Relaxed crystal structures

Cu2HgSiS4 (I-42m), relaxed in HSE06:
{"group": "I-42m", "cell": {"a": 5.47, "c": 10.429}, "sites": [["Cu", "4d", 0, 0.5, 0.25], ["Hg", "2a", 0, 0, 0], ["Si", "2b", 0, 0, 0.5], ["S", "8i", 0.2829, 0.2829, 0.1277]]}

Cu2CdSiS4 (P-42m), relaxed in HSE06:
{"group": "P-42m", "cell": {"a": 5.424, "c": 5.324}, "sites": [["Cu", "2f", 0.5, 0, 0.5], ["Cd", "1a", 0, 0, 0], ["Si", "1d", 0.5, 0.5, 0], ["S", "4n", 0.2784, 0.2784, 0.2481]]}

Cu2CdSiO4 (I-42m), relaxed in r2SCAN:
{"group": "I-42m", "cell": {"a": 4.726, "c": 8.577}, "sites": [["Cu", "4d", 0, 0.5, 0.25], ["Cd", "2a", 0, 0, 0], ["Si", "2b", 0, 0, 0.5], ["O", "8i", 0.3006, 0.3006, 0.1114]]}

Cu2HgSiS4 (I-4), relaxed in HSE06:
{"group": "I-4", "cell": {"a": 5.408, "c": 10.751}, "sites": [["Cu", "2a", 0, 0, 0], ["Cu", "2c", 0, 0.5, 0.25], ["Hg", "2b", 0, 0, 0.5], ["Si", "2d", 0, 0.5, 0.75], ["S", "8g", 0.2148, 0.2502, 0.8614]]}

Cu2CdSiS4 (Pmc21), relaxed in HSE06:
{"group": "Pmc2_1", "cell": {"a": 7.7, "b": 6.485, "c": 12.471}, "sites": [["Cu", "4c", 0.2494, 0.145, 0], ["Cu", "4c", 0.2474, 0.4922, 0.2509], ["Cd", "2a", 0, 0.6614, 0.9963], ["Cd", "2b", 0.5, -0.0144, 0.25], ["Si", "2b", 0.5, 0.6445, 0.9989], ["Si", "2a", 0, -0.0086, 0.2476], ["S", "2a", 0, 0.6754, 0.1996], ["S", "2b", 0.5, 0.6221, 0.1707], ["S", "4c", 0.2195, 0.1553, 0.1863], ["S", "2b", 0.5, 0.0368, 0.454], ["S", "2a", 0, 0.979, 0.4187], ["S", "4c", 0.2794, 0.5167, 0.4357]]}

Cu2CdSiS4 (Pc), relaxed in HSE06:
{"group": "Pc", "cell": {"a": 6.284, "b": 6.605, "c": 9.831, "beta": 129.88}, "sites": [["Cu", "2a", 0, 0.1488, 0], ["Cu", "2a", 0.2449, 0.3222, 0.7527], ["Cd", "2a", 0.7383, 0.3267, 0.2448], ["Si", "2a", 0.4998, 0.1721, 0.4987], ["S", "2a", 0.1767, 0.1673, 0.5148], ["S", "2a", 0.3537, 0.3344, 0.2633], ["S", "2a", 0.6131, 0.1265, 0.9836], ["S", "2a", 0.8595, 0.3093, 0.7356]]}
